Relaxed structures: P63/mmc Ti(0001) on P-4m2 CdZnTe2(100) [zincblende (110)]

11 cells of Ti(0001) on 3 of CdZnTe2(100), with [5-4-10] along [011]; the film is strained by +4.3% and −0.5% in the plane and −1.5% along its normal. The learned potential PET-MAD placed the film on the substrate, for up to three pairs of terminations. DFT then relaxed up to 6 Å on each side of the interface, with the rest of the substrate held and the rest of the film rigid, and the same atoms of each slab alone.

The interface (Cd15Te30Ti55Zn15), relaxed in r2SCAN+rVV10:
115
Lattice="4.4305 6.3806 0 -8.861 6.3806 0 0 0 44.8" pbc="T T F"
Te -2.219 4.465 6.731
Te 2.211 4.465 6.731
Te -2.219 10.846 6.731
Cd -4.434 5.92 7.45
Cd -0.004 5.92 7.45
Cd -4.434 12.3 7.45
Zn -2.218 3.23 9.037
Zn 2.213 3.23 9.037
Zn -2.218 9.61 9.037
Te -0.003 1.747 9.096
Te -4.434 8.128 9.096
Te -0.003 8.128 9.096
Cd 0 0 11.3
Te -2.215 4.653 11.3
Te 2.215 4.653 11.3
Cd -4.43 6.381 11.3
Cd 0 6.381 11.3
Te -2.215 11.034 11.3
Te 0 1.727 13.515
Zn -2.215 3.19 13.515
Zn 2.215 3.19 13.515
Te -4.431 8.108 13.515
Te 0 8.108 13.515
Zn -2.215 9.571 13.515
Cd 0 0 15.731
Te -2.215 4.653 15.731
Te 2.215 4.653 15.731
Cd -4.43 6.381 15.731
Cd 0 6.381 15.731
Te -2.215 11.034 15.731
Te 0 1.727 17.946
Zn -2.215 3.19 17.946
Zn 2.215 3.19 17.946
Te -4.431 8.108 17.946
Te 0 8.108 17.946
Zn -2.215 9.571 17.946
Cd 0 0 20.161
Te -2.215 4.653 20.161
Te 2.215 4.653 20.161
Cd -4.43 6.381 20.161
Cd 0 6.381 20.161
Te -2.215 11.034 20.161
Zn -6.635 9.534 22.341
Zn -2.167 9.552 22.347
Te 0.024 1.685 22.405
Zn -2.133 3.213 22.391
Te -4.393 8.115 22.368
Te 0.062 8.141 22.358
Cd -4.412 6.368 24.539
Cd 0 6.352 24.478
Te -2.187 11.007 24.55
Te -2.211 4.625 24.633
Te 2.181 4.576 24.554
Cd -4.439 12.655 24.569
Te -0.584 1.286 26.977
Zn 1.844 3.645 27.024
Te -4.613 7.831 26.974
Te -0.158 7.883 26.966
Zn -1.514 10.482 27.038
Zn -1.083 4.405 27.052
Ti -2.727 7.47 28.878
Ti -2.376 1.782 28.998
Ti 0.175 3.348 29.09
Ti 2.559 5.208 29.131
Ti -5.404 5.846 29.102
Ti -0.205 6.144 29.082
Ti -3.327 10.434 29.096
Ti -8.098 6.879 29.185
Ti -5.844 8.818 29.235
Ti -0.646 9.37 29.248
Ti -2.601 4.632 29.26
Ti -3.947 8.779 31.238
Ti -0.596 1.808 31.258
Ti -3.756 5.986 31.299
Ti 1.489 6.536 31.289
Ti -1.305 7.573 31.272
Ti -4.591 11.613 31.282
Ti -3.283 3.002 31.356
Ti 1.847 3.629 31.351
Ti -0.869 4.737 31.369
Ti -6.511 7.103 31.362
Ti -1.734 10.675 31.36
Ti -2.176 1.739 33.595
Ti 0.241 3.479 33.595
Ti -2.579 4.639 33.595
Ti 2.657 5.219 33.595
Ti -5.398 5.799 33.595
Ti -0.162 6.379 33.595
Ti -8.217 6.959 33.595
Ti -2.981 7.539 33.595
Ti -5.801 8.699 33.595
Ti -0.565 9.279 33.595
Ti -3.384 10.44 33.595
Ti -0.541 1.882 35.922
Ti -3.36 3.042 35.922
Ti 1.876 3.622 35.922
Ti -0.944 4.782 35.922
Ti -3.763 5.942 35.922
Ti 1.473 6.522 35.922
Ti -6.583 7.103 35.922
Ti -1.347 7.683 35.922
Ti -4.166 8.843 35.922
Ti -1.749 10.583 35.922
Ti -4.569 11.743 35.922
Ti -2.235 1.726 38.062
Ti 0.182 3.466 38.062
Ti -2.638 4.626 38.062
Ti 2.598 5.206 38.062
Ti -5.457 5.786 38.062
Ti -0.221 6.366 38.062
Ti -8.277 6.946 38.062
Ti -3.041 7.526 38.062
Ti -5.86 8.686 38.062
Ti -0.624 9.266 38.062
Ti -3.443 10.427 38.062

The strained slab of P63/mmc Ti(0001) alone (Ti55), relaxed in r2SCAN+rVV10:
55
Lattice="4.4305 6.3806 0 -8.861 6.3806 0 0 0 22.4" pbc="T T F"
Ti -2.122 1.71 6.762
Ti 0.293 3.449 6.762
Ti -2.526 4.61 6.761
Ti 2.71 5.191 6.763
Ti -5.345 5.772 6.763
Ti -0.109 6.351 6.762
Ti -8.165 6.93 6.76
Ti -2.928 7.512 6.762
Ti -5.748 8.67 6.763
Ti -0.51 9.251 6.762
Ti -3.329 10.412 6.764
Ti -0.464 1.848 8.89
Ti -3.281 3.009 8.889
Ti 1.953 3.589 8.889
Ti -0.867 4.749 8.889
Ti -3.685 5.91 8.889
Ti 1.549 6.49 8.89
Ti -6.507 7.069 8.889
Ti -1.269 7.65 8.889
Ti -4.089 8.809 8.89
Ti -1.67 10.549 8.89
Ti -4.492 11.71 8.888
Ti -2.119 1.728 11.201
Ti 0.297 3.468 11.201
Ti -2.522 4.628 11.201
Ti 2.714 5.208 11.201
Ti -5.341 5.788 11.201
Ti -0.105 6.368 11.201
Ti -8.161 6.948 11.201
Ti -2.925 7.528 11.201
Ti -5.744 8.688 11.201
Ti -0.508 9.268 11.201
Ti -3.328 10.429 11.201
Ti -0.484 1.871 13.527
Ti -3.304 3.031 13.527
Ti 1.932 3.611 13.527
Ti -0.887 4.771 13.527
Ti -3.707 5.932 13.527
Ti 1.53 6.512 13.527
Ti -6.526 7.092 13.527
Ti -1.29 7.672 13.527
Ti -4.109 8.832 13.527
Ti -1.693 10.572 13.527
Ti -4.512 11.732 13.527
Ti -2.178 1.715 15.667
Ti 0.238 3.455 15.667
Ti -2.581 4.615 15.667
Ti 2.655 5.195 15.667
Ti -5.401 5.775 15.667
Ti -0.165 6.355 15.667
Ti -8.22 6.935 15.667
Ti -2.984 7.515 15.667
Ti -5.803 8.675 15.667
Ti -0.567 9.255 15.667
Ti -3.387 10.416 15.667

The interface (Cd15Te30Ti55Zn15), relaxed in r2SCAN+rVV10:
115
Lattice="4.4305 6.3806 0 -8.861 6.3806 0 0 0 44.8" pbc="T T F"
Te -0.002 1.645 6.6
Te -4.432 8.025 6.6
Te -0.002 8.025 6.6
Zn -2.219 2.778 7.389
Zn -6.649 9.159 7.389
Zn -2.218 9.159 7.389
Cd 0.002 0.088 8.944
Cd -4.429 6.468 8.944
Cd 0.001 6.468 8.944
Te -2.216 4.718 9.113
Te 2.215 4.718 9.113
Te -2.216 11.098 9.113
Te 0 1.727 11.268
Zn -2.215 3.19 11.268
Zn 2.215 3.19 11.268
Te -4.431 8.108 11.268
Te 0 8.108 11.268
Zn -2.215 9.571 11.268
Cd 0 0 13.484
Te -2.215 4.653 13.484
Te 2.215 4.653 13.484
Cd -4.43 6.381 13.484
Cd 0 6.381 13.484
Te -2.215 11.034 13.484
Te 0 1.727 15.699
Zn -2.215 3.19 15.699
Zn 2.215 3.19 15.699
Te -4.431 8.108 15.699
Te 0 8.108 15.699
Zn -2.215 9.571 15.699
Cd 0 0 17.914
Te -2.215 4.653 17.914
Te 2.215 4.653 17.914
Cd -4.43 6.381 17.914
Cd 0 6.381 17.914
Te -2.215 11.034 17.914
Te 0 1.727 20.13
Zn -2.215 3.19 20.13
Zn 2.215 3.19 20.13
Te -4.431 8.108 20.13
Te 0 8.108 20.13
Zn -2.215 9.571 20.13
Te -2.185 4.656 22.34
Te 2.262 4.678 22.331
Cd -4.431 6.318 22.284
Cd -8.802 6.388 22.345
Cd 0.036 6.352 22.309
Te -2.214 10.993 22.37
Zn -2.222 3.192 24.543
Te -4.475 8.023 24.499
Te 0.003 8.101 24.491
Zn -6.651 9.558 24.499
Te 0.003 1.718 24.557
Zn -2.265 9.479 24.56
Te -2.179 4.298 27.005
Te 2.256 4.394 26.997
Cd -4.498 6.731 26.983
Cd 0.789 7.208 26.989
Cd -7.804 7.361 27.046
Te -2.565 10.52 27.024
Ti -0.291 4.045 28.956
Ti -4.362 11.116 29.053
Ti -2.925 2.439 29.247
Ti -6.246 6.31 29.214
Ti -6.614 9.112 29.191
Ti -3.375 5.376 29.308
Ti 1.828 5.931 29.296
Ti -0.875 7.032 29.293
Ti -3.821 8.2 29.312
Ti -1.206 9.841 29.26
Ti -0.168 1.226 29.5
Ti -2.612 11.141 31.34
Ti 1.116 4.165 31.362
Ti -1.534 5.351 31.363
Ti -2.114 8.239 31.435
Ti -4.942 9.517 31.411
Ti -1.326 2.598 31.472
Ti -4.087 3.679 31.47
Ti 3.582 5.919 31.471
Ti -4.549 6.556 31.456
Ti 0.78 7.225 31.473
Ti -7.24 7.695 31.504
Ti -0.154 1.224 33.717
Ti -2.973 2.384 33.717
Ti -0.556 4.124 33.717
Ti -3.376 5.284 33.717
Ti 1.86 5.864 33.717
Ti -6.195 6.444 33.717
Ti -0.959 7.024 33.717
Ti -3.779 8.184 33.717
Ti -6.598 9.345 33.717
Ti -1.362 9.925 33.717
Ti -4.181 11.085 33.717
Ti -1.338 2.527 36.043
Ti -4.158 3.687 36.043
Ti 1.078 4.268 36.043
Ti -1.741 5.428 36.043
Ti 3.495 6.008 36.043
Ti -4.56 6.588 36.043
Ti 0.676 7.168 36.043
Ti -7.38 7.748 36.043
Ti -2.144 8.328 36.043
Ti -4.963 9.488 36.043
Ti -2.547 11.228 36.043
Ti -0.213 1.211 38.183
Ti -3.032 2.371 38.183
Ti -0.616 4.111 38.183
Ti -3.435 5.271 38.183
Ti 1.801 5.851 38.183
Ti -6.254 6.431 38.183
Ti -1.018 7.011 38.183
Ti -3.838 8.171 38.183
Ti -6.657 9.332 38.183
Ti -1.421 9.912 38.183
Ti -4.241 11.072 38.183
